Relaxed structures from a DFT study of the gas-phase reaction HfCpCl3 + Si(OCH3)(OSiH3)3 → Hf(OSi(OSiH3)3)Cl3 + cyclo[CH(CH3)CHCHCHCH]; second reactant: a molecular model of a methoxy group, surface modeled: silica

They can include metastable forms and fragments. Learned potentials proposed many of the starting structures.

A free molecule (5 C, 3 Cl, 5 H and 1 Hf atoms, singlet), relaxed in ωB97X-D3(BJ):
14
pbc="F F F"
Hf 0.889 0.487 0.869
C -0.056 -1.396 -0.427
H 0.404 -2.377 -0.305
C -1.121 -0.874 0.357
H -1.613 -1.384 1.185
C -1.395 0.438 -0.097
H -2.136 1.121 0.319
C -0.5 0.731 -1.161
H -0.44 1.675 -1.705
C 0.316 -0.409 -1.374
H 1.116 -0.496 -2.108
Cl 1.132 -0.845 2.789
Cl 0.343 2.632 1.657
Cl 3.061 0.699 0.003

A free molecule (6 C and 8 H atoms, singlet), relaxed in ωB97X-D3(BJ):
14
pbc="F F F"
C 0.643 -1.685 0.162
H 0.11 -2.531 -0.301
H 1.063 -2.031 1.119
H 1.478 -1.402 -0.499
C -0.298 -0.492 0.374
H -1.126 -0.807 1.04
C -0.891 0.06 -0.9
H -1.455 -0.543 -1.615
C -0.613 1.375 -0.999
H -0.915 2.041 -1.81
C 0.177 1.789 0.177
H 0.54 2.804 0.357
C 0.369 0.721 0.975
H 0.919 0.701 1.92

The products' complex (6 C, 3 Cl, 17 H, 1 Hf, 4 O and 4 Si atoms, singlet), relaxed in ωB97X-D3(BJ):
35
pbc="F F F"
Hf 1.851 1.374 0.357
C 1.497 -1.98 -1.151
H 1.965 -2.711 -1.847
C 0.098 -1.799 -1.671
H -0.694 -2.536 -1.52
C -0.003 -0.64 -2.359
H -0.886 -0.264 -2.879
C 1.29 0.049 -2.302
H 1.533 0.97 -2.836
C 2.157 -0.674 -1.536
H 3.227 -0.471 -1.426
Cl 3.486 0.275 1.613
Cl 1.171 3.17 1.72
Cl 3.122 2.592 -1.266
C 1.655 -2.533 0.266
H 1.193 -3.53 0.333
H 2.719 -2.631 0.526
H 1.177 -1.878 1.005
O 0.244 0.313 0.667
Si -1.317 0.518 1.032
O -2.178 -0.805 0.676
Si -3.338 -1.261 -0.387
H -3.164 -2.709 -0.666
H -3.211 -0.503 -1.659
H -4.684 -1.026 0.19
O -1.879 1.755 0.118
Si -1.146 2.77 -0.923
H -1.194 4.17 -0.461
H -1.736 2.623 -2.275
H 0.295 2.382 -1.078
O -1.508 0.859 2.594
Si -0.624 1.008 3.974
H 0.774 0.574 3.733
H -1.238 0.135 5.006
H -0.656 2.415 4.435

The reactants' complex (6 C, 3 Cl, 17 H, 1 Hf, 4 O and 4 Si atoms, singlet), relaxed in ωB97X-D3(BJ):
35
pbc="F F F"
Hf 0.547 1.303 -0.291
C -0.734 2.379 -2.124
H -1.787 2.117 -2.217
C -0.223 3.432 -1.325
H -0.811 4.097 -0.695
C 1.187 3.432 -1.453
H 1.875 4.101 -0.939
C 1.55 2.373 -2.316
H 2.564 2.082 -2.583
C 0.362 1.718 -2.731
H 0.32 0.844 -3.382
Cl 2.364 -0.252 -0.903
Cl -1.608 1.637 0.882
Cl 1.82 2.373 1.441
C -1.868 -0.735 -1.589
H -2.629 -0.097 -1.118
H -1.676 -0.409 -2.619
H -2.207 -1.781 -1.598
O -0.638 -0.631 -0.855
Si -0.398 -1.516 0.535
O 0.495 -0.407 1.344
Si 1.365 -0.482 2.783
H 1.059 -1.847 3.294
H 0.844 0.526 3.722
H 2.806 -0.357 2.51
O 0.38 -2.879 0.251
Si 1.894 -3.515 0.034
H 1.789 -4.947 0.41
H 2.854 -2.837 0.934
H 2.298 -3.402 -1.383
O -1.797 -1.836 1.24
Si -2.783 -1.227 2.425
H -3.87 -0.433 1.813
H -1.984 -0.422 3.376
H -3.361 -2.4 3.126

The products' complex (6 C, 3 Cl, 17 H, 1 Hf, 4 O and 4 Si atoms, singlet), relaxed in ωB97X-D3(BJ):
35
pbc="F F F"
Hf 1.637 0.857 1.234
C 2.284 -3.197 1.181
H 3.201 -3.76 1.365
C 1.69 -2.24 2.121
H 2.069 -2.031 3.124
C 0.586 -1.681 1.559
H -0.156 -1.07 2.08
C 0.371 -2.274 0.184
H 0.51 -1.495 -0.591
C 1.522 -3.237 0.068
H 1.713 -3.837 -0.824
Cl 3.394 -0.162 0.053
Cl 1.637 0.831 3.596
Cl 2.165 3.118 0.873
C -1.024 -2.885 -0.005
H -1.203 -3.679 0.736
H -1.798 -2.113 0.121
H -1.129 -3.316 -1.012
O -0.062 0.892 0.335
Si -1.199 1.682 -0.52
O -0.543 2.286 -1.871
Si 0.908 2.521 -2.606
H 1.896 1.553 -2.068
H 1.377 3.907 -2.38
H 0.723 2.281 -4.058
O -1.84 2.852 0.383
Si -1.516 3.666 1.774
H -2.806 3.966 2.442
H -0.8 4.927 1.47
H -0.684 2.815 2.663
O -2.362 0.634 -0.946
Si -2.589 -0.246 -2.317
H -1.302 -0.864 -2.739
H -3.098 0.614 -3.412
H -3.57 -1.315 -2.015

The reactants' complex (6 C, 3 Cl, 17 H, 1 Hf, 4 O and 4 Si atoms, singlet), relaxed in ωB97X-D3(BJ):
35
pbc="F F F"
Hf -0.481 1.327 -0.304
C -2.835 1.229 -1.082
H -3.453 0.419 -0.698
C -2.672 2.495 -0.464
H -3.128 2.809 0.473
C -1.775 3.254 -1.254
H -1.423 4.259 -1.032
C -1.37 2.457 -2.349
H -0.651 2.737 -3.116
C -2.024 1.201 -2.244
H -1.892 0.364 -2.929
Cl -1.56 0.579 1.797
Cl 0.644 3.164 0.757
Cl 1.309 0.967 -1.966
C -1.642 -1.872 -0.608
H -1.306 -2.919 -0.63
H -2.278 -1.7 0.272
H -2.192 -1.651 -1.53
O -0.504 -0.999 -0.55
Si 0.822 -1.385 0.382
O 1.214 0.138 0.838
Si 2.519 0.766 1.695
H 3.294 -0.448 2.071
H 2.029 1.439 2.91
H 3.328 1.629 0.818
O 1.961 -2.11 -0.466
Si 3.264 -1.802 -1.442
H 2.833 -1.69 -2.851
H 4.169 -2.968 -1.289
H 3.954 -0.577 -0.98
O 0.387 -2.32 1.604
Si -0.053 -2.202 3.198
H 0.526 -3.387 3.876
H -1.527 -2.236 3.314
H 0.515 -0.966 3.783
